Relaxed structures: NbVO5

In NbVO5, one V atom in 4 was replaced by Zr, Hf or Ta. All runs used one cell of 28 atoms, in which the atoms and the lattice relaxed.

NbVO5 (Pnma), relaxed in r2SCAN:
{"group": "Pnma", "cell": {"a": 11.903, "b": 5.557, "c": 6.981}, "sites": [["Nb", "4c", 0.0589, 0.25, 0.1564], ["O", "4a", 0, 0, 0], ["O", "4c", 0.0768, 0.75, 0.6778], ["O", "4c", 0.2046, 0.25, 0.0286], ["O", "8d", 0.1235, 0.5012, 0.3427], ["V", "4c", 0.1539, 0.75, 0.4707]]}

NbVO5 (Pnma), relaxed in r2SCAN+D3(BJ)-ATM:
{"group": "Pnma", "cell": {"a": 11.888, "b": 5.549, "c": 6.965}, "sites": [["Nb", "4c", 0.0588, 0.25, 0.1567], ["O", "4a", 0, 0, 0], ["O", "4c", 0.0778, 0.75, 0.679], ["O", "4c", 0.2041, 0.25, 0.0272], ["O", "8d", 0.1234, 0.5006, 0.3432], ["V", "4c", 0.1542, 0.75, 0.4709]]}

Zr substituting for V in NbVO5 (Pnma), 1 in 4, spin-polarized, relaxed in r2SCAN:
28
Lattice="0 5.618 0 -0.0498 0 7.0555 12.0922 0 -0.0847" pbc="T T T"
O 12.006 2.821 -0.043
O 12.006 5.606 -0.043
V 7.942 4.213 0.141
O 2.275 1.404 0.349
Nb 0.575 1.404 1.128
O 7.665 2.836 1.121
O 7.665 5.591 1.121
O 5.296 1.404 1.32
O 11.011 1.404 2.172
Nb 6.841 1.404 2.401
O 1.284 2.838 2.496
O 1.284 5.589 2.496
V 1.771 4.213 3.34
O 8.584 1.404 3.414
O 3.546 4.213 3.439
O 6.182 2.83 3.48
O 6.182 5.597 3.48
V 10.255 1.404 3.688
O 10.71 0.001 4.546
O 10.71 2.808 4.546
Nb 5.174 4.213 4.496
O 1.003 4.213 4.875
O 4.476 2.881 5.651
O 4.476 5.546 5.651
Nb 11.329 4.213 5.848
O 6.851 4.213 5.884
O 9.548 4.213 6.63
Zr 4.088 1.404 6.825

Zr substituting for V in NbVO5 (Pnma), 1 in 4, spin-polarized, relaxed in PBEsol:
28
Lattice="0 5.6058 0 -0.0476 0 7.0644 12.0832 0 -0.081" pbc="T T T"
O 11.993 2.815 -0.025
O 11.993 5.594 -0.025
V 7.926 4.204 0.134
O 2.268 1.401 0.316
Nb 0.595 1.401 1.142
O 7.635 2.824 1.089
O 7.635 5.585 1.089
O 5.273 1.401 1.327
O 11.055 1.401 2.224
Nb 6.823 1.401 2.399
O 1.325 2.829 2.482
O 1.325 5.58 2.482
V 1.788 4.204 3.348
O 8.578 1.401 3.368
O 6.168 2.819 3.476
O 3.54 4.204 3.498
O 6.168 5.59 3.476
V 10.241 1.401 3.712
Nb 5.229 4.204 4.514
O 10.663 0.001 4.586
O 10.663 2.802 4.586
O 0.963 4.204 4.864
O 4.488 2.881 5.673
O 4.488 5.528 5.673
O 6.852 4.204 5.85
Nb 11.322 4.204 5.875
O 9.542 4.204 6.66
Zr 4.09 1.401 6.828

Zr substituting for V in NbVO5 (Pnma), 1 in 4, spin-polarized, relaxed in r2SCAN+D3(BJ)-ATM:
28
Lattice="0 5.6078 0 -0.0631 0 7.0297 12.051 0 -0.1074" pbc="T T T"
O 11.963 2.817 -0.057
O 11.963 5.595 -0.057
V 7.925 4.206 0.126
O 2.263 1.402 0.371
Nb 0.563 1.402 1.147
O 7.67 2.829 1.113
O 7.67 5.582 1.113
O 5.295 1.402 1.278
O 10.916 1.402 2.111
Nb 6.828 1.402 2.37
O 1.243 2.828 2.515
O 1.243 5.584 2.515
V 1.76 4.206 3.34
O 8.537 1.402 3.44
O 6.152 2.825 3.448
O 3.528 4.206 3.379
O 6.152 5.587 3.448
V 10.215 1.402 3.65
O 10.701 2.806 4.489
Nb 5.151 4.206 4.462
O 10.701 5.606 4.489
O 1.035 4.206 4.894
O 4.415 2.875 5.595
O 4.415 5.537 5.595
Nb 11.296 4.206 5.8
O 6.793 4.206 5.862
O 9.5 4.206 6.559
Zr 4.046 1.402 6.779

Hf substituting for V in NbVO5 (Pnma), 1 in 4, spin-polarized, relaxed in r2SCAN:
28
Lattice="0 5.618 0 -0.0495 0 7.0458 12.079 0 -0.0841" pbc="T T T"
O 11.999 2.82 -0.048
O 11.999 5.607 -0.048
V 7.934 4.214 0.145
O 2.287 1.405 0.341
Nb 0.585 1.405 1.123
O 7.656 2.838 1.123
O 7.656 5.589 1.123
O 5.294 1.405 1.299
O 11.005 1.405 2.164
Nb 6.821 1.405 2.407
O 1.29 2.837 2.487
O 1.29 5.59 2.487
V 1.772 4.214 3.332
O 8.571 1.405 3.401
O 3.544 4.214 3.443
O 6.163 2.828 3.48
O 6.163 5.599 3.48
V 10.244 1.405 3.677
O 10.695 0.001 4.536
O 10.695 2.808 4.536
Nb 5.168 4.214 4.507
O 1.002 4.214 4.865
O 4.464 2.881 5.66
O 4.464 5.546 5.66
Nb 11.318 4.214 5.838
O 6.842 4.214 5.875
O 9.54 4.214 6.625
Hf 4.084 1.405 6.813

Hf substituting for V in NbVO5 (Pnma), 1 in 4, spin-polarized, relaxed in PBEsol:
28
Lattice="0 5.6049 0 -0.0455 0 7.056 12.074 0 -0.0775" pbc="T T T"
O 11.99 2.813 -0.027
O 11.99 5.594 -0.027
V 7.92 4.204 0.141
O 2.279 1.401 0.311
Nb 0.602 1.401 1.137
O 7.63 2.824 1.096
O 7.63 5.583 1.096
O 5.273 1.401 1.312
O 11.05 1.401 2.217
Nb 6.811 1.401 2.403
O 1.329 2.827 2.474
O 1.329 5.58 2.474
V 1.79 4.204 3.341
O 8.569 1.401 3.362
O 6.154 2.817 3.479
O 3.539 4.204 3.5
O 6.154 5.591 3.479
V 10.234 1.401 3.705
Nb 5.224 4.204 4.522
O 10.655 0.002 4.578
O 10.655 2.801 4.578
O 0.962 4.204 4.855
O 4.48 2.88 5.682
O 4.48 5.527 5.682
O 6.847 4.204 5.848
Nb 11.315 4.204 5.869
O 9.538 4.204 6.658
Hf 4.09 1.401 6.821

Hf substituting for V in NbVO5 (Pnma), 1 in 4, spin-polarized, relaxed in r2SCAN+D3(BJ)-ATM:
28
Lattice="0 5.6085 0 -0.0618 0 7.0202 12.0408 0 -0.1052" pbc="T T T"
O 11.96 2.816 -0.061
O 11.96 5.597 -0.061
V 7.919 4.206 0.133
O 2.275 1.402 0.36
Nb 0.574 1.402 1.139
O 7.661 2.832 1.116
O 7.661 5.581 1.116
O 5.293 1.402 1.259
O 10.916 1.402 2.106
Nb 6.808 1.402 2.379
O 1.251 2.827 2.505
O 1.251 5.586 2.505
V 1.762 4.206 3.332
O 8.528 1.402 3.425
O 6.135 2.823 3.45
O 3.527 4.206 3.385
O 6.135 5.59 3.45
V 10.207 1.402 3.64
O 10.687 2.806 4.481
Nb 5.147 4.206 4.475
O 10.687 5.607 4.481
O 1.032 4.206 4.882
O 4.407 2.876 5.608
O 4.407 5.537 5.608
Nb 11.287 4.206 5.792
O 6.789 4.206 5.853
O 9.496 4.206 6.559
Hf 4.046 1.402 6.769

Ta substituting for V in NbVO5 (Pnma), 1 in 4, relaxed in r2SCAN:
28
Lattice="0 5.5958 0 -0.0328 0 7.0158 11.9922 0 -0.0559" pbc="T T T"
O 11.943 2.802 -0.006
O 11.943 5.592 -0.006
V 7.86 4.197 0.153
O 2.327 1.399 0.256
O 7.547 2.809 1.073
O 7.547 5.584 1.073
Nb 0.605 1.399 1.155
O 5.165 1.399 1.255
O 10.979 1.399 2.212
Nb 6.775 1.399 2.385
O 1.379 2.811 2.46
O 1.379 5.583 2.46
V 1.812 4.197 3.326
O 6.046 0.002 3.45
O 8.464 1.399 3.363
O 6.046 2.796 3.45
O 3.539 4.197 3.547
V 10.153 1.399 3.711
Nb 5.274 4.197 4.491
O 10.567 0.007 4.565
O 10.567 2.791 4.565
O 0.967 4.197 4.829
O 4.44 2.866 5.753
O 6.84 4.197 5.769
O 4.44 5.528 5.753
Nb 11.279 4.197 5.883
O 9.498 4.197 6.682
Ta 4.077 1.399 6.762

Ta substituting for V in NbVO5 (Pnma), 1 in 4, relaxed in PBEsol:
28
Lattice="0 5.5895 0 -0.027 0 7.0187 11.9884 0 -0.0461" pbc="T T T"
O 11.937 2.798 0.007
O 11.937 5.586 0.007
O 2.327 1.397 0.248
V 7.851 4.192 0.155
O 7.534 2.803 1.074
O 7.534 5.581 1.074
Nb 0.613 1.397 1.156
O 5.16 1.397 1.267
O 11.011 1.397 2.25
Nb 6.776 1.397 2.381
O 1.401 2.807 2.446
O 1.401 5.577 2.446
O 8.47 1.397 3.341
V 1.816 4.192 3.322
O 6.048 0.003 3.454
O 6.048 2.792 3.454
O 3.536 4.192 3.579
V 10.151 1.397 3.731
Nb 5.283 4.192 4.499
O 10.544 0.005 4.595
O 10.544 2.79 4.595
O 0.938 4.192 4.813
O 4.456 2.866 5.762
O 6.843 4.192 5.769
O 4.456 5.519 5.762
Nb 11.276 4.192 5.896
O 9.495 4.192 6.698
Ta 4.088 1.397 6.77

Ta substituting for V in NbVO5 (Pnma), 1 in 4, relaxed in r2SCAN+D3(BJ)-ATM:
28
Lattice="0 5.5874 0 -0.0432 0 6.9943 11.9651 0 -0.0738" pbc="T T T"
O 11.916 2.798 -0.022
O 11.916 5.583 -0.022
V 7.853 4.191 0.146
O 2.319 1.397 0.274
O 7.558 2.804 1.072
O 7.558 5.578 1.072
Nb 0.593 1.397 1.163
O 5.17 1.397 1.222
O 10.905 1.397 2.156
Nb 6.765 1.397 2.368
O 1.343 2.802 2.474
O 1.343 5.579 2.474
V 1.8 4.191 3.324
O 6.025 0.002 3.427
O 8.431 1.397 3.385
O 6.025 2.792 3.427
O 3.529 4.191 3.493
V 10.128 1.397 3.676
O 10.568 0.003 4.514
O 10.568 2.791 4.514
Nb 5.251 4.191 4.464
O 0.998 4.191 4.845
O 4.392 2.863 5.71
O 4.392 5.518 5.71
O 6.799 4.191 5.756
Nb 11.257 4.191 5.841
O 9.467 4.191 6.626
Ta 4.046 1.397 6.726
